Relaxed structures from a DFT study of SnCl4 adsorbed on bare Mo(110)

They can include metastable forms and reference structures, such as a clean host or a free molecule. Learned potentials proposed many of the starting structures, and made any amorphous part.

A slab (Cl4Mo64Sn), relaxed in r2SCAN+rVV10 with the first 32 atoms held:
69
Lattice="10.8912 0 0 -3.6304 10.2683 0 0 0 28" pbc="T T F"
Mo 0.908 1.284 5
Mo 3.63 1.284 5
Mo 6.353 1.284 5
Mo 9.076 1.284 5
Mo 0 3.851 5
Mo 2.723 3.851 5
Mo 5.446 3.851 5
Mo 8.168 3.851 5
Mo -0.908 6.418 5
Mo 1.815 6.418 5
Mo 4.538 6.418 5
Mo 7.261 6.418 5
Mo -1.815 8.985 5
Mo 0.908 8.985 5
Mo 3.63 8.985 5
Mo 6.353 8.985 5
Mo 0 0 7.223
Mo 2.723 0 7.223
Mo 5.446 0 7.223
Mo 8.168 0 7.223
Mo -0.908 2.567 7.223
Mo 1.815 2.567 7.223
Mo 4.538 2.567 7.223
Mo 7.261 2.567 7.223
Mo -1.815 5.134 7.223
Mo 0.908 5.134 7.223
Mo 3.63 5.134 7.223
Mo 6.353 5.134 7.223
Mo -2.723 7.701 7.223
Mo 0 7.701 7.223
Mo 2.723 7.701 7.223
Mo 5.446 7.701 7.223
Mo 0.02 3.852 9.44
Mo 2.713 3.853 9.425
Mo 5.45 3.869 9.432
Mo -0.91 6.414 9.447
Mo 1.813 6.39 9.425
Mo 6.337 8.99 9.415
Mo 0.914 1.292 9.462
Mo 3.624 1.276 9.468
Mo 6.378 1.277 9.483
Mo 9.086 1.286 9.457
Mo 8.175 3.849 9.456
Mo 4.531 6.417 9.463
Mo 7.253 6.426 9.459
Mo -1.823 8.993 9.456
Mo 0.906 8.98 9.46
Mo 3.631 8.977 9.457
Mo 4.572 2.644 11.546
Mo 7.185 2.637 11.641
Mo 9.962 2.594 11.598
Mo 0.939 5.115 11.565
Mo 6.424 5.088 11.631
Mo -1.815 5.154 11.571
Mo 3.613 5.191 11.622
Mo -2.708 7.703 11.572
Mo -0.023 7.687 11.569
Mo 2.667 7.701 11.588
Mo 5.477 7.681 11.604
Mo -3.612 10.236 11.584
Mo 1.767 2.56 11.651
Mo -0.864 10.222 11.679
Mo 1.744 10.238 11.66
Mo 4.628 10.219 11.681
Cl 8.536 1.774 13.546
Cl 3.126 9.197 13.532
Cl 1.237 0.802 13.603
Cl 5.124 6.001 13.551
Sn 4.262 1.411 13.922

A slab (Cl4Mo64Sn), relaxed in r2SCAN+rVV10 with the first 32 atoms held:
69
Lattice="10.8912 0 0 -3.6304 10.2683 0 0 0 28" pbc="T T F"
Mo 0.908 1.284 5
Mo 3.63 1.284 5
Mo 6.353 1.284 5
Mo 9.076 1.284 5
Mo 0 3.851 5
Mo 2.723 3.851 5
Mo 5.446 3.851 5
Mo 8.168 3.851 5
Mo -0.908 6.418 5
Mo 1.815 6.418 5
Mo 4.538 6.418 5
Mo 7.261 6.418 5
Mo -1.815 8.985 5
Mo 0.908 8.985 5
Mo 3.63 8.985 5
Mo 6.353 8.985 5
Mo 0 0 7.223
Mo 2.723 0 7.223
Mo 5.446 0 7.223
Mo 8.168 0 7.223
Mo -0.908 2.567 7.223
Mo 1.815 2.567 7.223
Mo 4.538 2.567 7.223
Mo 7.261 2.567 7.223
Mo -1.815 5.134 7.223
Mo 0.908 5.134 7.223
Mo 3.63 5.134 7.223
Mo 6.353 5.134 7.223
Mo -2.723 7.701 7.223
Mo 0 7.701 7.223
Mo 2.723 7.701 7.223
Mo 5.446 7.701 7.223
Mo 0.921 1.27 9.447
Mo 3.639 1.29 9.447
Mo 6.37 1.296 9.447
Mo -0.014 3.834 9.436
Mo 8.168 3.848 9.421
Mo 5.446 3.862 9.447
Mo -0.915 6.393 9.446
Mo 0.908 8.991 9.439
Mo 6.353 8.982 9.432
Mo 9.078 1.282 9.464
Mo 2.714 3.863 9.452
Mo 1.815 6.423 9.479
Mo 4.519 6.434 9.461
Mo 7.261 6.411 9.457
Mo -1.823 8.97 9.457
Mo 3.62 9.005 9.466
Mo 2.721 0.039 11.647
Mo -0.888 2.584 11.562
Mo 1.817 2.556 11.583
Mo 4.462 2.619 11.57
Mo 7.229 2.604 11.584
Mo -1.762 5.106 11.581
Mo 0.952 5.097 11.633
Mo 3.692 5.111 11.635
Mo 6.331 5.118 11.565
Mo -0.069 7.685 11.614
Mo 5.435 7.703 11.571
Mo 8.069 7.742 11.629
Mo 4.642 10.214 11.617
Mo -3.611 10.263 11.591
Mo 5.494 0.045 11.655
Mo 2.628 7.705 11.704
Cl 7.089 1.016 13.517
Cl -1.596 6.661 13.522
Cl 2.431 5.888 13.589
Sn 0.657 9.203 13.774
Cl 0.857 8.65 16.044

A slab (Cl4Mo64Sn), relaxed in rev-vdW-DF2 with the first 32 atoms held:
69
Lattice="10.9054 0 0 -3.6351 10.2817 0 0 0 28.0364" pbc="T T F"
Mo 0.909 1.286 5.007
Mo 3.635 1.286 5.007
Mo 6.361 1.286 5.007
Mo 9.088 1.286 5.007
Mo 0 3.856 5.007
Mo 2.727 3.856 5.007
Mo 5.453 3.856 5.007
Mo 8.179 3.856 5.007
Mo -0.909 6.426 5.007
Mo 1.817 6.426 5.007
Mo 4.544 6.426 5.007
Mo 7.27 6.426 5.007
Mo -1.817 8.997 5.007
Mo 0.909 8.997 5.007
Mo 3.635 8.997 5.007
Mo 6.361 8.997 5.007
Mo 0 0 7.232
Mo 2.727 0 7.232
Mo 5.453 0 7.232
Mo 8.179 0 7.232
Mo -0.909 2.57 7.232
Mo 1.817 2.57 7.232
Mo 4.544 2.57 7.232
Mo 7.27 2.57 7.232
Mo -1.817 5.141 7.232
Mo 0.909 5.141 7.232
Mo 3.635 5.141 7.232
Mo 6.361 5.141 7.232
Mo -2.727 7.711 7.232
Mo 0 7.711 7.232
Mo 2.727 7.711 7.232
Mo 5.453 7.711 7.232
Mo 9.088 1.283 9.417
Mo 5.433 3.853 9.447
Mo 1.822 6.425 9.412
Mo 0.897 1.274 9.458
Mo 3.648 1.291 9.458
Mo 6.368 1.285 9.467
Mo 8.19 3.844 9.467
Mo -0.008 3.853 9.463
Mo 2.723 3.86 9.475
Mo -0.911 6.425 9.476
Mo 4.532 6.448 9.465
Mo 7.274 6.415 9.459
Mo -1.82 9.001 9.462
Mo 0.917 8.996 9.465
Mo 3.648 8.992 9.472
Mo 6.364 8.995 9.492
Mo 5.367 0.033 11.611
Mo 10.837 0.09 11.62
Mo 4.616 2.528 11.644
Mo -0.872 2.583 11.618
Mo 1.867 2.573 11.583
Mo 7.273 2.553 11.588
Mo 3.569 5.138 11.617
Mo 6.333 5.091 11.574
Mo 0.844 5.178 11.613
Mo 0.088 7.679 11.585
Mo 2.727 7.693 11.631
Mo -0.891 10.234 11.616
Mo 4.531 10.28 11.618
Mo 9.016 5.211 11.723
Mo -2.699 7.741 11.686
Mo 5.521 7.655 11.686
Cl 4.12 8.641 13.548
Cl 3.309 3.435 13.56
Cl -0.512 4.189 13.571
Cl -2.369 9.564 13.551
Sn 7.212 6.259 13.898

A slab (Cl4Mo64Sn), relaxed in vdW-DF2 with the first 32 atoms held:
69
Lattice="11.1831 0 0 -3.7277 10.5435 0 0 0 28.7504" pbc="T T F"
Mo 0.932 1.318 5.134
Mo 3.727 1.318 5.134
Mo 6.523 1.318 5.134
Mo 9.319 1.318 5.134
Mo 0 3.954 5.134
Mo 2.796 3.954 5.134
Mo 5.592 3.954 5.134
Mo 8.387 3.954 5.134
Mo -0.932 6.59 5.134
Mo 1.864 6.59 5.134
Mo 4.66 6.59 5.134
Mo 7.456 6.59 5.134
Mo -1.864 9.226 5.134
Mo 0.932 9.226 5.134
Mo 3.727 9.226 5.134
Mo 6.523 9.226 5.134
Mo 0 0 7.417
Mo 2.796 0 7.417
Mo 5.592 0 7.417
Mo 8.387 0 7.417
Mo -0.932 2.636 7.417
Mo 1.864 2.636 7.417
Mo 4.66 2.636 7.417
Mo 7.456 2.636 7.417
Mo -1.864 5.272 7.417
Mo 0.932 5.272 7.417
Mo 3.727 5.272 7.417
Mo 6.523 5.272 7.417
Mo -2.796 7.907 7.417
Mo 0 7.907 7.417
Mo 2.796 7.907 7.417
Mo 5.592 7.907 7.417
Mo 0.921 1.307 9.705
Mo 3.741 1.321 9.702
Mo 6.529 1.319 9.706
Mo 9.319 1.315 9.66
Mo 5.571 3.949 9.688
Mo 8.398 3.943 9.71
Mo -0.013 3.953 9.711
Mo 2.795 3.956 9.724
Mo -0.935 6.588 9.716
Mo 1.867 6.588 9.655
Mo 4.646 6.611 9.713
Mo 7.46 6.58 9.708
Mo -1.867 9.232 9.712
Mo 0.942 9.226 9.704
Mo 3.741 9.221 9.722
Mo 6.528 9.224 9.738
Mo 5.49 0.042 11.904
Mo 8.376 0.003 11.913
Mo 11.096 0.109 11.919
Mo -0.883 2.631 11.916
Mo 1.915 2.643 11.866
Mo 4.745 2.59 11.947
Mo 7.455 2.614 11.871
Mo 6.498 5.226 11.88
Mo 0.87 5.313 11.906
Mo 3.656 5.285 11.906
Mo 0.1 7.872 11.872
Mo 2.789 7.884 11.933
Mo -0.904 10.483 11.912
Mo 9.232 5.362 12.029
Mo 5.677 7.843 11.987
Mo -2.774 7.914 11.998
Cl 4.229 8.853 13.94
Cl -2.443 9.877 13.944
Cl 3.419 3.501 13.953
Cl -0.543 4.288 13.96
Sn 7.387 6.402 14.29
